Na2ZnSiSe2S2 (C2)

Na2ZnSiSe2S2 was built from Ag2ZnSiSe4 (I-4; itself a constructed crystal) by replacing 50% of the Se by S in an ordered pattern, then replacing Ag by Na.

Method
The geometry is from PBEsol (our DFT code, 420 eV cutoff) under symmetry constraints. Values from the hybrid HSE06 (our DFT code) and the machine-learned potential MACE-MPA-0 follow a separate relaxation.

Computing times, on virtual CPUs of a shared AMD EPYC server
Method | k-points | One run
PBEsol (our DFT code) | 7×7×7 | 87 s on 1 CPU
r2SCAN (our DFT code) | 7×7×7 | 78 s on 1 CPU
DSH (our DFT code) | 4×4×4 | 75 s on 2 CPUs
HSE06 (our DFT code) | 3×3×3 | 77 s on 1 CPU
MACE-MPA-0 | n/a | under 1 s on 1 CPU
One run is the wall time to compute the 8-atom cell from scratch, at fixed geometry with those k-points, plus any analysis of its bands, orbitals and charges, which differs between methods. One run of DSH (our DFT code) leaves out the run for its permittivity. Semilocal runs correct the energies, forces and stresses of HSE06 (our DFT code) for a coarse k-mesh, and a single run's time leaves them out.

The cell's proportions changed by 42% as it relaxed. The formation energy's elemental references include the S8 molecule. The HSE06 k-mesh is coarse, which can put its gap about 0.05 eV off.

Properties
Property | PBEsol | HSE06 | MACE-MPA-0
Band gap (eV) | 2.61 | 3.83 | n/a
Formation energy (eV/atom) | −0.876 | −0.999 | −0.883
Volume per atom (Å³) | 22.82 | 24.08 | 23.87
Mean static permittivity | 10.9 | n/a | n/a
Bulk modulus (GPa) | 29 | 32 | 29
Harmonic-mean electron mass (m_e) | 0.240 | 0.262 | n/a

In PBEsol the gap is direct; the valence edge is mainly Se p and S p. Local-orbital rev-vdW-DF2 in the program CP2K has no result, as it failed a test of convergence.

Stability
At 0 K, PBEsol finds no imaginary vibration at the zone centre, though MACE-MPA-0 finds a vibration that is very soft or unstable.

Structure
The crystal is monoclinic (C2). Its primitive cell in fractional coordinates:
a, b, c = 6.182, 6.182, 6.468 Å; α, β, γ = 117.54°, 119.23°, 90.31°
Si 0.7667 0.2667 0.5
Zn 0.4981 0.4981 0
Se 0.4442 0.9154 0.0873
Se 0.8281 0.357 0.9127
S 0.1291 0.2196 0.5552
S 0.6645 0.574 0.4448
Na 0.9374 0.9374 0
Na 0.2318 0.7318 0.5